Relaxed structures from a DFT study of Hf on Al's site at the coherent twin boundary on (111) in Al (Fm-3m)

They can include metastable forms, forms that only their symmetry keeps from distorting, and reference structures, such as a clean host or a free molecule. Many lattices were held, and may come from another functional. Learned potentials proposed many of the starting structures, and made any amorphous part.

A periodic cell with the fault and a point defect at one site (191 Al and 1 Hf atoms), relaxed in r2SCAN:
192
Lattice="8.4618 -4.8854 0 0 9.7708 0 0 0 36.9409" pbc="T T T"
Al 5.623 -3.246 2.281
Al 1.423 -0.822 2.293
Al 4.225 -0.804 2.283
Al 7.046 -0.824 2.283
Al 0 1.644 2.293
Al 2.839 1.639 2.281
Al 5.653 1.628 2.283
Al 1.416 4.061 2.283
Al 4.237 4.081 2.283
Al 7.038 4.064 2.293
Al 0 6.493 2.281
Al 2.809 6.514 2.283
Al 7.042 -4.066 4.585
Al 2.817 -1.627 4.599
Al 5.632 -1.626 4.593
Al 1.42 0.82 4.585
Al 4.238 0.821 4.593
Al 7.054 0.805 4.593
Al 0 3.253 4.599
Al 2.829 3.26 4.593
Al 5.645 3.259 4.599
Al 1.408 5.691 4.593
Al 4.224 5.706 4.593
Al 0 8.131 4.585
Al 4.229 -2.442 6.892
Al 7.052 -2.444 6.89
Al 0 0 6.883
Al 2.82 0 6.89
Al 5.641 0 6.892
Al 1.41 2.442 6.89
Al 4.233 2.444 6.892
Al 7.052 2.443 6.89
Al 0 4.883 6.892
Al 2.821 4.885 6.892
Al 5.642 4.886 6.89
Al 1.41 7.329 6.89
Al 5.641 -3.257 9.211
Al 1.411 -0.814 9.209
Al 4.23 -0.814 9.21
Al 7.051 -0.815 9.21
Al 0 1.629 9.209
Al 2.821 1.629 9.211
Al 5.642 1.629 9.21
Al 1.411 4.07 9.21
Al 4.231 4.072 9.21
Al 7.051 4.071 9.209
Al 0 6.514 9.211
Al 2.82 6.514 9.21
Al 4.23 -2.442 11.526
Al 7.051 -2.441 11.528
Al 0 0 11.534
Al 2.822 0 11.528
Al 5.641 0 11.528
Al 1.411 2.444 11.528
Al 4.232 2.443 11.526
Al 7.05 2.441 11.528
Al 0 4.885 11.526
Al 2.821 4.885 11.528
Al 5.639 4.885 11.528
Al 1.411 7.327 11.528
Al 7.05 -4.07 13.825
Al 2.822 -1.629 13.825
Al 5.641 -1.628 13.825
Al 1.412 0.815 13.825
Al 4.232 0.814 13.825
Al 7.051 0.814 13.825
Al 0 3.258 13.825
Al 2.821 3.257 13.825
Al 5.64 3.256 13.825
Al 1.41 5.699 13.825
Al 4.23 5.7 13.825
Al 0 8.141 13.825
Al 5.641 -3.257 16.127
Al 1.41 -0.814 16.126
Al 4.23 -0.814 16.128
Al 7.052 -0.815 16.128
Al 0 1.628 16.126
Al 2.821 1.629 16.127
Al 5.642 1.629 16.128
Al 1.41 4.071 16.128
Al 4.231 4.071 16.128
Al 7.052 4.071 16.126
Al 0 6.513 16.127
Al 2.82 6.514 16.128
Al 4.231 -2.443 18.427
Al 7.052 -2.443 18.427
Al 0 0 18.427
Al 2.82 0 18.427
Al 5.641 0 18.427
Al 1.41 2.442 18.427
Al 4.231 2.443 18.427
Al 7.052 2.443 18.427
Al 0 4.885 18.427
Al 2.821 4.885 18.427
Al 5.642 4.885 18.427
Al 1.41 7.329 18.427
Al 7.052 -4.071 20.728
Al 2.821 -1.629 20.727
Al 5.642 -1.629 20.726
Al 1.41 0.814 20.728
Al 4.23 0.814 20.726
Al 7.052 0.815 20.726
Al 0 3.258 20.727
Al 2.82 3.257 20.726
Al 5.641 3.257 20.727
Al 1.41 5.7 20.726
Al 4.231 5.699 20.726
Al 0 8.143 20.728
Al 5.64 -3.256 23.029
Al 1.412 -0.815 23.028
Al 4.232 -0.814 23.029
Al 7.051 -0.814 23.029
Al 0 1.63 23.028
Al 2.822 1.629 23.029
Al 5.641 1.628 23.029
Al 1.41 4.072 23.029
Al 4.23 4.071 23.029
Al 7.05 4.07 23.028
Al 0 6.513 23.029
Al 2.821 6.513 23.029
Al 4.232 -2.443 25.328
Al 7.05 -2.441 25.325
Al 0 0 25.32
Al 2.822 0 25.325
Al 5.641 0 25.326
Al 1.411 2.444 25.325
Al 4.23 2.442 25.328
Al 7.051 2.441 25.325
Al 0 4.886 25.328
Al 2.821 4.885 25.326
Al 5.639 4.886 25.325
Al 1.411 7.326 25.325
Al 7.051 -4.071 27.645
Al 2.821 -1.629 27.643
Al 5.642 -1.629 27.643
Al 1.411 0.814 27.645
Al 4.23 0.814 27.643
Al 7.051 0.815 27.643
Al 0 3.257 27.643
Al 2.82 3.257 27.643
Al 5.641 3.257 27.643
Al 1.411 5.701 27.643
Al 4.231 5.699 27.643
Al 0 8.142 27.645
Al 4.233 -2.444 29.962
Al 7.052 -2.443 29.963
Al 0 0 29.971
Al 2.82 0 29.963
Al 5.641 0 29.962
Al 1.41 2.442 29.963
Al 4.229 2.442 29.962
Al 7.052 2.444 29.963
Al 0 4.887 29.962
Al 2.821 4.885 29.962
Al 5.642 4.885 29.963
Al 1.41 7.329 29.963
Al 5.645 -3.259 32.255
Al 1.42 -0.82 32.269
Al 4.238 -0.821 32.261
Al 7.054 -0.805 32.261
Al 0 1.64 32.269
Al 2.817 1.627 32.255
Al 5.632 1.626 32.261
Al 1.408 4.08 32.261
Al 4.224 4.065 32.261
Al 7.042 4.066 32.269
Al 0 6.518 32.255
Al 2.829 6.511 32.261
Al 7.038 -4.064 34.56
Al 2.839 -1.639 34.573
Al 5.653 -1.628 34.57
Al 1.423 0.822 34.56
Al 4.225 0.804 34.57
Al 7.046 0.824 34.57
Al 5.623 3.246 34.573
Al 0 3.278 34.573
Al 2.809 3.257 34.57
Al 1.416 5.71 34.57
Al 4.237 5.69 34.57
Al 0 8.127 34.56
Al 4.231 -2.443 36.897
Al 7.036 -2.415 36.897
Hf 0 0 36.897
Al 2.852 0 36.897
Al 5.641 0 36.897
Al 4.231 2.443 36.897
Al 7.036 2.415 36.897
Al 1.426 2.47 36.897
Al 0 4.885 36.897
Al 2.821 4.885 36.897
Al 5.61 4.885 36.897
Al 1.426 7.301 36.897
